Relaxed surfaces of V4SiC2 (P63/mmc)

Miller indices refer to the conventional cell with roughly a = 2.9 Å, c = 21.0 Å. A slab's termination, or an adsorbate's site, needn't be the most stable one. Unless it was free, the lattice is the bulk crystal's, which may come from another functional.

A (0001) slab (4 C, 2 Si and 8 V atoms), relaxed in r2SCAN:
14
Lattice="2.9072 0 0 -1.4536 2.5177 0 0 0 33.344" pbc="T T F"
V 1.454 0.839 7.333
C 0 0 8.357
V 0 1.678 9.512
Si 1.454 0.839 11.426
V 0 1.678 13.321
C 0 0 14.469
V 1.454 0.839 15.576
V 0 1.678 17.768
C 0 0 18.875
V 1.454 0.839 20.023
Si 0 1.678 21.918
V 1.454 0.839 23.832
C 0 0 24.987
V 0 1.678 26.011

A (0001) slab with H added as an adsorbate (28 C, 1 H, 14 Si and 56 V atoms), relaxed in r2SCAN with the first 49 atoms held:
99
Lattice="-1.4536 7.553 0 -7.2679 2.5177 0 0 0 33.344" pbc="T T F"
V -1.454 0.839 6.083
V -5.814 3.357 6.083
V -2.907 3.357 6.083
V -7.268 5.875 6.083
V -4.361 5.875 6.083
V -1.454 5.875 6.083
V -5.814 8.392 6.083
C 0 0 7.107
C -4.361 2.518 7.107
C -1.454 2.518 7.107
C -5.814 5.035 7.107
C -2.907 5.035 7.107
C -7.268 7.553 7.107
C -4.361 7.553 7.107
V -2.907 1.678 8.262
V -7.268 4.196 8.262
V -4.361 4.196 8.262
V -1.454 4.196 8.262
V -5.814 6.714 8.262
V -2.907 6.714 8.262
V -7.268 9.231 8.262
Si -1.454 0.839 10.176
Si -5.814 3.357 10.176
Si -2.907 3.357 10.176
Si -7.268 5.875 10.176
Si -4.361 5.875 10.176
Si -1.454 5.875 10.176
Si -5.814 8.392 10.176
V -2.907 1.678 12.071
V -7.268 4.196 12.071
V -4.361 4.196 12.071
V -1.454 4.196 12.071
V -5.814 6.714 12.071
V -2.907 6.714 12.071
V -7.268 9.231 12.071
C 0 0 13.219
C -4.361 2.518 13.219
C -1.454 2.518 13.219
C -5.814 5.035 13.219
C -2.907 5.035 13.219
C -7.268 7.553 13.219
C -4.361 7.553 13.219
V -1.454 0.839 14.326
V -5.814 3.357 14.326
V -2.907 3.357 14.326
V -7.268 5.875 14.326
V -4.361 5.875 14.326
V -1.454 5.875 14.326
V -5.814 8.392 14.326
V -2.908 1.679 16.522
V -7.268 4.196 16.523
V -4.361 4.196 16.523
V -1.454 4.196 16.522
V -5.814 6.713 16.522
V -2.907 6.714 16.522
V -7.268 9.232 16.523
C 0 0 17.629
C -4.361 2.518 17.629
C -1.454 2.517 17.628
C -5.814 5.035 17.629
C -2.908 5.036 17.628
C -7.268 7.553 17.628
C -4.361 7.553 17.628
V -1.454 0.839 18.775
V -5.814 3.357 18.778
V -2.907 3.357 18.774
V -7.268 5.874 18.774
V -4.36 5.875 18.775
V -1.453 5.874 18.774
V -5.814 8.392 18.775
Si -2.907 1.681 20.679
Si -7.275 4.198 20.676
Si -4.356 4.201 20.676
Si -1.454 4.196 20.678
Si -5.816 6.712 20.679
Si -2.905 6.713 20.679
Si -7.266 9.225 20.676
V -1.454 0.846 22.595
V -5.814 3.357 22.574
V -2.91 3.364 22.599
V -7.273 5.869 22.599
V -4.354 5.871 22.595
V -1.446 5.873 22.599
V -5.82 8.388 22.595
C -4.357 2.515 23.736
C -1.463 2.524 23.747
C -5.814 5.04 23.736
C -2.897 5.041 23.747
C -7.268 7.542 23.747
C -4.361 7.553 23.745
C -1.458 7.551 23.736
V -2.902 1.675 24.777
V -7.251 4.186 24.783
V -4.378 4.186 24.783
V -1.454 4.196 24.779
V -5.814 6.72 24.777
V -2.913 6.711 24.777
V -7.268 9.251 24.783
H -5.814 3.357 25.769

A (0001) slab with H added as an adsorbate (28 C, 1 H, 14 Si and 56 V atoms), relaxed in r2SCAN with the first 49 atoms held:
99
Lattice="-1.4536 7.553 0 -7.2679 2.5177 0 0 0 33.344" pbc="T T F"
V -1.454 0.839 6.083
V -5.814 3.357 6.083
V -2.907 3.357 6.083
V -7.268 5.875 6.083
V -4.361 5.875 6.083
V -1.454 5.875 6.083
V -5.814 8.392 6.083
C 0 0 7.107
C -4.361 2.518 7.107
C -1.454 2.518 7.107
C -5.814 5.035 7.107
C -2.907 5.035 7.107
C -7.268 7.553 7.107
C -4.361 7.553 7.107
V -2.907 1.678 8.262
V -7.268 4.196 8.262
V -4.361 4.196 8.262
V -1.454 4.196 8.262
V -5.814 6.714 8.262
V -2.907 6.714 8.262
V -7.268 9.231 8.262
Si -1.454 0.839 10.176
Si -5.814 3.357 10.176
Si -2.907 3.357 10.176
Si -7.268 5.875 10.176
Si -4.361 5.875 10.176
Si -1.454 5.875 10.176
Si -5.814 8.392 10.176
V -2.907 1.678 12.071
V -7.268 4.196 12.071
V -4.361 4.196 12.071
V -1.454 4.196 12.071
V -5.814 6.714 12.071
V -2.907 6.714 12.071
V -7.268 9.231 12.071
C 0 0 13.219
C -4.361 2.518 13.219
C -1.454 2.518 13.219
C -5.814 5.035 13.219
C -2.907 5.035 13.219
C -7.268 7.553 13.219
C -4.361 7.553 13.219
V -1.454 0.839 14.326
V -5.814 3.357 14.326
V -2.907 3.357 14.326
V -7.268 5.875 14.326
V -4.361 5.875 14.326
V -1.454 5.875 14.326
V -5.814 8.392 14.326
V -2.907 1.678 16.518
V -7.267 4.196 16.523
V -4.362 4.197 16.523
V -1.453 4.196 16.521
V -5.815 6.713 16.523
V -2.907 6.714 16.521
V -7.268 9.232 16.521
C 0 0 17.629
C -4.361 2.518 17.627
C -1.453 2.518 17.627
C -5.814 5.035 17.631
C -2.907 5.036 17.629
C -7.268 7.553 17.629
C -4.361 7.553 17.627
V -1.455 0.84 18.771
V -5.814 3.356 18.778
V -2.908 3.355 18.771
V -7.269 5.875 18.778
V -4.36 5.876 18.778
V -1.454 5.875 18.773
V -5.813 8.393 18.771
Si -2.907 1.678 20.681
Si -7.273 4.191 20.675
Si -4.354 4.194 20.675
Si -1.471 4.198 20.676
Si -5.816 6.721 20.675
Si -2.896 6.728 20.676
Si -7.261 9.215 20.676
V -1.449 0.845 22.603
V -5.811 3.339 22.582
V -2.914 3.358 22.603
V -7.285 5.881 22.582
V -4.347 5.886 22.582
V -1.454 5.875 22.594
V -5.812 8.386 22.603
C -5.814 5.035 23.639
C -7.259 2.521 23.757
C -4.363 2.518 23.762
C -1.452 2.52 23.762
C -2.914 5.042 23.757
C -7.27 7.544 23.757
C -4.36 7.551 23.762
V -2.907 1.678 24.78
V -7.217 4.225 24.786
V -4.411 4.226 24.786
V -1.47 4.2 24.777
V -5.815 6.655 24.786
V -2.895 6.726 24.777
V -7.263 9.215 24.777
H -5.814 5.035 25.893
